Relaxed crystal structures

Ba2Rh3Pd (R-3m), relaxed in PBEsol:
{"group": "R-3m", "cell": {"a": 5.47, "c": 13.679}, "sites": [["Ba", "6c", 0, 0, 0.3764], ["Pd", "3a", 0, 0, 0], ["Rh", "9d", 0.5, 0, 0.5]]}

Ba2PdGe3 (P6/mmm), relaxed in r2SCAN:
{"group": "P6/mmm", "cell": {"a": 8.757, "c": 4.913}, "sites": [["Ba", "1a", 0, 0, 0], ["Ba", "3f", 0.5, 0, 0], ["Pd", "2d", "1/3", "2/3", 0.5], ["Ge", "6m", 0.1668, 0.3336, 0.5]]}

BaPdAl3 (I4mm), relaxed in PBEsol:
{"group": "I4mm", "cell": {"a": 4.428, "c": 11.112}, "sites": [["Ba", "2a", 0, 0, 0], ["Pd", "2a", 0, 0, 0.6323], ["Al", "2a", 0, 0, 0.3959], ["Al", "4b", 0, 0.5, 0.248]]}

Ba2PdAl7 (P4mm), relaxed in r2SCAN:
{"group": "P4mm", "cell": {"a": 4.497, "c": 11.362}, "sites": [["Ba", "1a", 0, 0, 0], ["Ba", "1b", 0.5, 0.5, 0.5026], ["Pd", "1a", 0, 0, 0.634], ["Al", "1a", 0, 0, 0.3982], ["Al", "1b", 0.5, 0.5, 0.123], ["Al", "1b", 0.5, 0.5, 0.8822], ["Al", "2c", 0.5, 0, 0.2566], ["Al", "2c", 0.5, 0, 0.7453]]}

BaPd2Cd2 (I4/mmm), relaxed in r2SCAN:
{"group": "I4/mmm", "cell": {"a": 4.495, "c": 11.901}, "sites": [["Ba", "2a", 0, 0, 0], ["Cd", "4d", 0, 0.5, 0.25], ["Pd", "4e", 0, 0, 0.3871]]}

BaPd2Al5 (Immm), relaxed in PBEsol:
{"group": "Immm", "cell": {"a": 7.295, "b": 10.21, "c": 4.171}, "sites": [["Ba", "2a", 0, 0, 0], ["Pd", "4h", 0, 0.2671, 0.5], ["Al", "8n", 0.1882, 0.3424, 0], ["Al", "2b", 0, 0.5, 0.5]]}

BaRhPdPt3 (P-6m2), relaxed in r2SCAN:
{"group": "P-6m2", "cell": {"a": 5.485, "c": 4.363}, "sites": [["Ba", "1a", 0, 0, 0], ["Pd", "1c", "1/3", "2/3", 0], ["Rh", "1e", "2/3", "1/3", 0], ["Pt", "3k", 0.5015, 0.4985, 0.5]]}

BaPd3Pt2 (P6/mmm), relaxed in PBEsol:
{"group": "P6/mmm", "cell": {"a": 5.543, "c": 4.262}, "sites": [["Ba", "1a", 0, 0, 0], ["Pt", "2c", "1/3", "2/3", 0], ["Pd", "3g", 0.5, 0, 0.5]]}
